Relaxed point defects in Mg2CdZnO4 (I-42m)

Each is one defect in a periodic cell, named by the atoms that it adds and removes. Nearby atoms may have rearranged, and its site needn't be the most stable one. Unless it was free, the lattice is the bulk crystal's, which may come from another functional.

Cd in place of one O atom (Cd11Mg20O39Zn10, charge +4), loosely relaxed in r2SCAN:
80
Lattice="-4.7082 0 9.2402 -9.4163 4.7082 0 -7.0622 -7.0622 -4.6201" pbc="T T T"
O -8.199 -5.849 -3.374
O -10.219 -3.662 -3.298
O -13.173 -1.307 -3.311
Mg -7.899 -3.989 -2.806
Mg -13.488 -3.265 -2.76
Cd -15.41 -1.288 -2.747
Mg -11.916 -0.022 -2.314
Mg -11.436 -4.831 -2.183
Mg -9.55 -2.098 -2.182
O -13.01 1.224 -1.274
O -6.001 -1.237 -1.231
O -10.825 -1.133 -1.159
O -10.489 -6.095 -1.119
O -12.576 -3.607 -1.137
O -8.33 -3.238 -1.122
Zn -7.114 2.248 -0.179
Zn -7.082 -2.272 0.042
Zn -11.888 2.334 -0.023
Cd -14.026 -4.731 0.079
Cd -9.37 -4.682 0.136
Zn -11.708 -2.351 0.096
Cd -9.466 0.041 0.103
Cd -4.809 0.021 0.078
Cd -14.033 0.123 0.223
Zn -16.667 -2.593 0.336
O -8.23 3.556 1.211
O -15.338 -3.487 1.346
O -6.013 -3.394 1.287
O -12.846 -1.269 1.299
O -3.454 -1.222 1.257
O -8.07 -1.129 1.3
O -10.734 1.386 1.264
O -5.952 1.61 1.327
O -10.64 -3.403 1.372
O -17.534 -1.279 1.378
Mg -14.067 -2.374 2.349
Mg -9.325 -2.27 2.309
Mg -2.27 -0.055 2.324
Mg -11.761 0.083 2.314
Mg -9.412 2.383 2.322
Mg -11.731 -4.71 2.352
Mg -18.837 -2.375 2.408
Mg -4.732 -2.27 2.357
Mg -16.441 0.025 2.375
Mg -7.015 0.147 2.361
O -10.429 -0.967 3.292
O -8.302 -3.584 3.388
O -15.152 -1.09 3.358
O -5.769 -0.971 3.403
O -13.058 1.13 3.369
O -8.295 1.202 3.396
O -10.364 3.705 3.417
O -10.504 -5.815 3.461
O -17.692 -3.618 3.463
O -12.996 -3.643 3.451
Cd -11.672 -2.216 4.438
Zn -14.164 -4.814 4.462
Zn -9.356 -4.658 4.532
Cd -16.259 -2.409 4.582
Cd -7.024 -2.292 4.628
Zn -14.082 -0.009 4.613
Zn -9.393 0.087 4.602
Cd -11.797 2.38 4.624
Zn -4.657 -0.005 4.725
O -13.002 -1.178 5.849
O -8.456 -1.144 5.816
O -15.298 0.953 5.821
O -10.665 -3.76 5.923
O -10.526 1.113 5.864
O -5.773 1.036 5.997
O -13.031 3.578 5.984
Mg -14.198 2.221 6.848
Mg -9.532 -2.371 6.927
Mg -7.175 -0.082 6.852
Mg -11.771 -0.027 6.892
Mg -9.43 2.293 6.965
O -6.146 -1.449 7.833
O -12.918 1.198 7.944
O -8.197 1.171 7.992
Cd -4.88 -0.169 8.869

Cd in place of one O atom (Cd11Mg20O39Zn10, charge +3, atomic moments summing to 0.6 μB), loosely relaxed in r2SCAN:
80
Lattice="-4.7082 0 9.2402 -9.4163 4.7082 0 -7.0622 -7.0622 -4.6201" pbc="T T T"
O -8.21 -5.838 -3.354
O -10.238 -3.651 -3.311
O -13.157 -1.293 -3.318
Mg -7.85 -4.012 -2.779
Mg -13.497 -3.199 -2.74
Cd -15.418 -1.287 -2.338
Mg -11.916 -0.008 -2.306
Mg -11.445 -4.831 -2.204
Mg -9.551 -2.102 -2.204
O -6.001 -1.239 -1.232
O -10.817 -1.135 -1.17
O -13.01 1.226 -1.247
O -10.497 -6.091 -1.131
O -12.567 -3.612 -1.146
O -8.335 -3.224 -1.128
Zn -7.121 2.266 -0.15
Cd -14.212 -0.045 0.047
Zn -11.882 2.324 -0.025
Cd -14.039 -4.717 0.063
Cd -9.373 -4.681 0.126
Zn -11.729 -2.335 0.091
Zn -7.067 -2.29 0.051
Cd -9.458 0.026 0.103
Cd -4.791 0.024 0.061
Zn -16.553 -2.473 0.223
O -8.209 3.528 1.233
O -15.342 -3.467 1.325
O -6.002 -3.43 1.269
O -17.525 -1.279 1.347
O -12.878 -1.247 1.268
O -8.076 -1.156 1.309
O -3.452 -1.223 1.252
O -10.724 1.373 1.262
O -5.942 1.572 1.321
O -10.649 -3.396 1.352
Mg -11.737 -4.713 2.326
Mg -14.074 -2.356 2.34
Mg -9.339 -2.291 2.325
Mg -4.723 -2.31 2.318
Mg -2.273 -0.06 2.322
Mg -11.793 0.079 2.281
Mg -9.408 2.367 2.323
Mg -18.827 -2.38 2.366
Mg -16.457 0.025 2.376
Mg -7.009 0.126 2.354
O -10.45 -0.968 3.286
O -10.494 -5.814 3.393
O -17.701 -3.621 3.448
O -12.999 -3.638 3.426
O -8.335 -3.616 3.42
O -15.155 -1.075 3.368
O -5.766 -1.009 3.379
O -13.052 1.129 3.374
O -8.292 1.177 3.394
O -10.374 3.684 3.414
Cd -11.68 -2.223 4.45
Zn -14.147 -4.808 4.477
Zn -9.412 -4.722 4.588
Cd -16.287 -2.392 4.577
Cd -7.036 -2.307 4.616
Zn -14.091 0.021 4.623
Zn -9.396 0.068 4.603
Cd -11.778 2.379 4.617
Zn -4.666 -0.024 4.695
O -13.008 -1.153 5.846
O -8.429 -1.135 5.833
O -15.293 0.987 5.848
O -10.659 -3.744 5.916
O -10.517 1.105 5.867
O -5.776 1.039 5.954
O -13.031 3.573 5.957
Mg -9.519 -2.373 6.93
Mg -7.14 -0.071 6.873
Mg -11.771 -0.018 6.899
Mg -14.192 2.257 6.882
Mg -9.426 2.316 6.944
O -6.096 -1.39 7.898
O -12.912 1.204 7.957
O -8.189 1.196 7.981
Cd -4.809 -0.107 8.986

Zn in place of one O atom (Cd10Mg20O39Zn11, charge +4), relaxed in r2SCAN:
80
Lattice="-4.7082 0 9.2402 -9.4163 4.7082 0 -7.0622 -7.0622 -4.6201" pbc="T T T"
O -10.419 -3.641 -3.338
O -8.212 -5.868 -3.201
Mg -7.46 -4.151 -2.657
Mg -13.591 -2.706 -2.647
Mg -11.634 -4.782 -2.251
Zn -16.343 -2.203 -2.298
Mg -9.516 -2.211 -2.279
Mg -11.792 0.056 -2.344
O -6.003 -1.26 -1.264
O -12.902 1.28 -1.284
O -12.706 -3.514 -1.198
O -8.27 -3.294 -1.193
O -10.762 -1.178 -1.242
O -10.645 -6.015 -1.146
Zn -6.965 2.21 -0.127
Cd -14.015 -4.75 0.036
Zn -11.702 -2.331 0.026
Zn -7.085 -2.282 0.02
Cd -9.425 -0.011 0.019
Cd -4.775 -0.049 0.037
Zn -11.802 2.35 -0.007
Cd -9.424 -4.659 0.059
Cd -13.99 0.158 0.148
Zn -16.69 -2.648 0.438
O -6.01 -3.422 1.228
O -12.847 -1.271 1.234
O -10.696 1.311 1.238
O -15.326 -3.528 1.345
O -10.657 -3.375 1.306
O -17.564 -1.254 1.302
O -3.469 -1.299 1.259
O -8.102 -1.189 1.28
O -5.969 1.382 1.292
O -8.22 3.607 1.402
Mg -11.724 -4.649 2.331
Mg -14.056 -2.356 2.316
Mg -9.355 -2.296 2.319
Mg -4.755 -2.339 2.342
Mg -16.473 0.046 2.332
Mg -11.751 0.028 2.285
Mg -9.394 2.192 2.341
Mg -18.831 -2.335 2.384
Mg -2.506 -0.063 2.367
Mg -7.017 0.035 2.355
O -15.143 -1.049 3.283
O -10.433 -0.975 3.313
O -13.032 1.1 3.328
O -10.454 -5.734 3.392
O -17.701 -3.606 3.417
O -12.997 -3.614 3.443
O -8.321 -3.597 3.374
O -5.753 -1.038 3.403
O -8.264 1.106 3.423
O -10.394 3.691 3.402
Zn -14.219 -4.645 4.514
Cd -16.309 -2.314 4.531
Cd -11.694 -2.194 4.509
Zn -9.377 -4.655 4.639
Cd -7.06 -2.319 4.621
Zn -14.113 0.012 4.594
Zn -9.382 0.032 4.642
Zn -4.714 -0.01 4.72
Cd -11.865 2.277 4.687
O -10.522 -3.589 5.847
O -17.685 -1.1 5.812
O -13.043 -1.103 5.845
O -15.204 1.071 5.827
O -8.356 -1.079 5.871
O -10.505 1.103 5.886
O -13.003 3.623 5.947
O -5.753 1.079 5.994
Mg -9.443 -2.324 6.918
Mg -11.788 -0.021 6.911
Mg -7.099 -0.028 6.913
Mg -14.144 2.305 6.898
Mg -9.4 2.262 7.003
O -6.034 -1.343 7.941
O -12.867 1.267 7.98
O -8.141 1.197 8.06
Cd -4.75 0.001 8.87

One Mg vacancy (Cd20Mg39O80Zn20, charge -2), relaxed in r2SCAN:
159
Lattice="9.4163 4.7082 -9.2402 4.7082 -9.4163 -9.2402 -4.7082 9.4163 -9.2402" pbc="T T T"
O 8.316 3.587 -24.342
Cd 7.153 7.066 -23.208
Cd 7.05 2.323 -23.105
Zn 9.402 4.697 -23.087
O 5.795 3.608 -21.855
O 5.79 8.305 -21.856
O 8.335 1.081 -21.833
O 8.315 5.785 -21.831
Mg 7.068 0.004 -20.787
Mg 4.719 2.329 -20.817
Mg 9.397 2.353 -20.764
Mg 7.036 4.718 -20.794
Mg 4.707 7.06 -20.8
Mg 7.07 9.391 -20.824
O 3.474 3.418 -19.804
O 8.146 -1.262 -19.742
O 5.988 1.269 -19.743
O 10.676 1.275 -19.728
O 8.118 3.448 -19.73
O 5.953 5.971 -19.718
O 5.996 10.663 -19.749
Zn 7.113 -2.374 -18.473
Zn 11.755 -2.33 -18.486
Cd 4.74 -0.011 -18.472
Cd 9.393 0.024 -18.477
Zn 2.379 2.338 -18.49
Zn 7.021 2.385 -18.478
Cd 4.621 4.707 -18.476
Zn 7.051 7.061 -18.492
Cd 4.712 9.411 -18.49
Cd 0.013 0.094 -18.359
O 12.578 -3.616 -17.383
O 1.573 3.643 -17.397
O 8.18 -3.46 -17.218
O 1.305 -1.299 -17.246
O 6.027 -1.284 -17.231
O 10.648 -1.238 -17.232
O 3.484 1.252 -17.229
O 8.107 1.297 -17.234
O 5.954 3.47 -17.222
O 8.146 5.991 -17.23
O 3.494 6.079 -17.198
O 6.015 8.179 -17.224
O 3.454 10.681 -17.221
Mg 4.766 -2.388 -16.19
Mg 9.437 -2.356 -16.157
Mg 2.416 -0.045 -16.187
Mg 7.068 0.008 -16.161
Mg 11.721 0.056 -16.192
Mg 4.698 2.372 -16.158
Mg 9.369 2.399 -16.193
Mg 7.042 4.738 -16.175
Mg 2.36 9.415 -16.177
Mg 4.725 11.787 -16.176
Mg 11.728 -4.758 -16.144
Mg 2.414 4.773 -16.145
Mg 4.754 7.119 -16.146
O 5.827 -3.652 -15.115
O 10.474 -3.645 -15.086
O 3.72 -1.127 -15.138
O 8.332 -1.084 -15.113
O 5.803 1.099 -15.115
O 10.415 1.14 -15.142
O 3.666 3.662 -15.082
O 8.307 3.661 -15.117
O 1.116 5.839 -15.102
O 5.812 5.831 -15.09
O 3.649 8.376 -15.102
O 1.069 10.455 -15.105
O 5.826 10.528 -15.116
O 1.277 0.809 -14.947
O -1.267 3.921 -14.945
Cd 2.276 2.369 -13.969
Zn 4.711 -4.694 -13.85
Cd 2.351 -2.264 -13.864
Zn 4.691 0.03 -13.859
Zn 9.441 -0.01 -13.859
Cd 7.074 2.357 -13.851
Cd 2.378 7.095 -13.855
Zn -0.02 9.369 -13.862
Zn 4.739 9.462 -13.861
Zn 9.401 -4.711 -13.84
Cd 7.06 -2.345 -13.85
Zn 0.029 4.733 -13.845
Zn 4.742 4.722 -13.832
Cd 7.095 7.079 -13.823
O 5.775 -5.791 -12.593
O 3.619 -3.593 -12.626
O 8.31 -3.632 -12.59
O 5.789 -1.067 -12.607
O 3.635 1.128 -12.614
O 8.344 1.085 -12.603
O 1.114 3.645 -12.587
O 5.825 3.64 -12.583
O 3.635 5.812 -12.606
O 8.361 5.793 -12.591
O 1.092 8.339 -12.589
O 5.805 8.367 -12.61
O -1.085 10.468 -12.612
O 1.068 -1.106 -12.536
O -1.054 5.823 -12.534
Mg 2.357 0.037 -11.584
Mg 7.068 0.007 -11.552
Mg 0.006 2.361 -11.585
Mg 4.72 2.366 -11.554
Mg 4.711 7.093 -11.57
Mg 4.714 -7.061 -11.507
Mg 2.368 -4.676 -11.546
Mg 7.038 -4.711 -11.518
Mg 4.706 -2.344 -11.545
Mg 9.431 2.357 -11.538
Mg 2.392 4.706 -11.546
Mg 7.101 4.715 -11.511
Mg 0.029 7.07 -11.518
Mg -2.356 9.39 -11.544
O 5.956 6.003 -10.56
O 5.999 -8.165 -10.5
O 3.43 -5.953 -10.501
O 5.952 -3.427 -10.489
O 8.142 -1.27 -10.498
O 3.432 -1.238 -10.513
O 1.279 1.3 -10.506
O 5.995 1.282 -10.493
O -1.269 3.419 -10.506
O 8.189 3.439 -10.478
O 3.475 3.454 -10.47
O 1.309 5.975 -10.483
O -1.25 8.148 -10.482
Zn 2.351 -2.328 -9.264
Cd -0.009 0.03 -9.279
Cd 4.717 0.008 -9.252
Cd 0.019 4.684 -9.274
Zn -2.342 7.044 -9.257
Zn 7.048 -2.371 -9.242
Zn 2.376 2.361 -9.248
Zn 7.094 2.379 -9.236
Cd 4.803 4.717 -9.23
Cd 4.713 -4.786 -9.131
O 3.416 -3.399 -8.013
O 1.239 -1.251 -8.011
O 5.974 -1.262 -7.985
O 3.414 1.243 -7.984
O 1.282 3.431 -7.986
O 5.938 3.351 -7.956
O -1.228 5.967 -8.005
Mg 4.705 -2.366 -6.939
Mg 2.336 -0.023 -6.928
Mg 4.678 2.303 -6.908
Mg 0.006 2.355 -6.931
Mg -2.322 4.734 -6.926
Mg 2.385 4.687 -6.931
O 3.601 -1.111 -5.878
O 1.08 1.079 -5.874
O -1.068 3.63 -5.873
O 3.618 3.591 -5.852
Cd 2.366 -2.439 -4.621
Zn 0.007 -0.011 -4.609
Cd 2.335 2.341 -4.587
O 1.1 -1.108 -3.383

One Cd vacancy (Cd19Mg40O80Zn20, charge -2), relaxed in r2SCAN:
159
Lattice="9.4163 4.7082 -9.2402 4.7082 -9.4163 -9.2402 -4.7082 9.4163 -9.2402" pbc="T T T"
O 8.322 3.62 -24.332
Cd 7.085 7.033 -23.171
Cd 7.042 2.355 -23.111
O 5.821 8.298 -21.873
O 8.316 1.092 -21.837
O 5.777 3.616 -21.835
O 8.331 5.79 -21.847
Mg 7.047 0.008 -20.785
Mg 4.684 2.347 -20.777
Mg 9.414 2.368 -20.805
Mg 7.054 4.71 -20.798
Mg 4.717 7.061 -20.797
O 6.014 10.672 -19.756
O 8.133 -1.262 -19.742
O 5.969 1.273 -19.724
O 10.678 1.293 -19.746
O 8.144 3.445 -19.739
O 3.457 3.473 -19.73
O 5.987 5.984 -19.734
Zn 11.829 -2.395 -18.46
Zn 7.065 -2.35 -18.476
Cd 4.668 0.005 -18.474
Cd 9.416 0.007 -18.493
Zn 2.308 2.311 -18.507
Zn 7.058 2.357 -18.482
Cd 4.714 4.716 -18.471
Zn 7.064 7.072 -18.482
Cd 4.708 9.466 -18.49
O 8.145 -3.446 -17.23
O 5.986 -1.249 -17.231
O 10.663 -1.249 -17.237
O 3.46 1.311 -17.207
O 8.147 1.281 -17.23
O 1.295 3.453 -17.217
O 5.998 3.453 -17.219
O 3.442 5.997 -17.221
O 8.152 5.987 -17.225
O 5.977 8.162 -17.241
O 3.416 10.683 -17.218
O 12.773 -3.359 -17.139
O 1.357 -1.338 -17.138
Mg 11.805 -4.712 -16.217
Mg 9.431 -2.366 -16.184
Mg 4.7 -2.329 -16.185
Mg 2.324 0.016 -16.217
Mg 7.071 0.012 -16.166
Mg 0.008 2.312 -16.223
Mg 9.422 2.347 -16.166
Mg 4.733 2.367 -16.157
Mg 2.365 4.713 -16.175
Mg 7.074 4.718 -16.16
Mg 4.713 7.084 -16.18
Mg 2.347 9.42 -16.178
Mg 4.704 11.822 -16.224
O 10.472 -3.662 -15.114
O 5.791 -3.604 -15.127
O 8.341 -1.091 -15.124
O 3.659 -1.033 -15.113
O 1.098 1.097 -15.091
O 5.835 1.117 -15.089
O 10.516 1.071 -15.129
O -1.048 3.636 -15.12
O 3.645 3.647 -15.113
O 8.342 3.624 -15.116
O 1.094 5.796 -15.118
O 5.798 5.815 -15.127
O 3.619 8.338 -15.119
O 1.068 10.486 -15.116
O 5.762 10.497 -15.121
Zn 4.691 -4.681 -13.873
Zn 9.398 -4.722 -13.856
Cd 2.336 -2.314 -13.936
Cd 7.065 -2.348 -13.862
Zn 0.001 0.004 -13.877
Zn 4.731 0.026 -13.855
Zn 9.438 -0.015 -13.868
Cd 2.378 2.361 -13.869
Zn 0.018 4.7 -13.864
Zn 4.725 4.73 -13.859
Cd 2.357 7.067 -13.862
Cd 7.063 7.089 -13.856
Zn -0.011 9.404 -13.86
Zn 4.693 9.437 -13.866
Cd 7.1 2.381 -13.789
O 5.75 -5.754 -12.614
O 3.6 -3.578 -12.638
O 8.322 -3.623 -12.6
O 1.091 -1.072 -12.608
O 5.808 -1.073 -12.599
O 3.645 1.102 -12.592
O 8.379 1.059 -12.609
O 1.105 3.626 -12.597
O 5.786 3.663 -12.604
O -1.064 5.779 -12.608
O 3.629 5.805 -12.604
O 8.327 5.811 -12.633
O 1.085 8.33 -12.605
O 5.777 8.357 -12.612
O -1.072 10.473 -12.605
Mg 2.348 -4.679 -11.569
Mg 4.704 -2.343 -11.559
Mg 2.369 0.006 -11.557
Mg 0.009 2.349 -11.563
Mg -2.344 4.692 -11.565
Mg 4.702 -7.086 -11.51
Mg 7.046 -4.714 -11.543
Mg 7.084 0.016 -11.54
Mg 4.738 2.373 -11.535
Mg 9.428 2.394 -11.505
Mg 2.375 4.711 -11.545
Mg 7.111 4.722 -11.502
Mg 0.003 7.058 -11.548
Mg 4.711 7.079 -11.549
Mg -2.397 9.417 -11.502
O 6.058 -8.051 -10.59
O 8.075 3.363 -10.585
O 3.408 -5.948 -10.519
O 5.966 -3.429 -10.495
O 3.434 -1.268 -10.493
O 8.163 -1.27 -10.493
O 5.967 1.249 -10.488
O 1.278 1.271 -10.498
O -1.257 3.425 -10.505
O 3.453 3.447 -10.483
O 1.287 5.98 -10.502
O 5.973 6.01 -10.507
O -1.256 8.131 -10.507
Zn 7.113 2.416 -9.265
Cd 0.007 4.708 -9.252
Cd 4.713 -4.746 -9.248
Zn 2.357 -2.358 -9.242
Zn 7.064 -2.352 -9.249
Cd 0.003 0.003 -9.242
Cd 4.709 0.001 -9.232
Zn 2.366 2.358 -9.242
Cd 4.756 4.718 -9.237
Zn -2.401 7.119 -9.219
O 3.443 -3.445 -7.998
O 1.27 -1.271 -7.985
O 5.978 -1.282 -7.983
O 3.424 1.263 -7.979
O 1.276 3.436 -7.99
O 5.958 3.411 -7.966
O -1.24 5.97 -7.998
Mg -2.364 4.741 -6.951
Mg 2.37 -4.731 -6.947
Mg 4.708 -2.367 -6.938
Mg 2.348 -0.002 -6.92
Mg 0.002 2.369 -6.927
Mg 4.689 2.351 -6.918
Mg 2.352 4.707 -6.928
O 3.623 -1.099 -5.885
O 1.079 1.092 -5.877
O -1.094 3.647 -5.893
O 3.588 3.602 -5.85
Cd 2.357 -2.37 -4.611
Zn 0.002 0.004 -4.607
Cd 2.322 2.337 -4.552
O 1.095 -1.089 -3.391
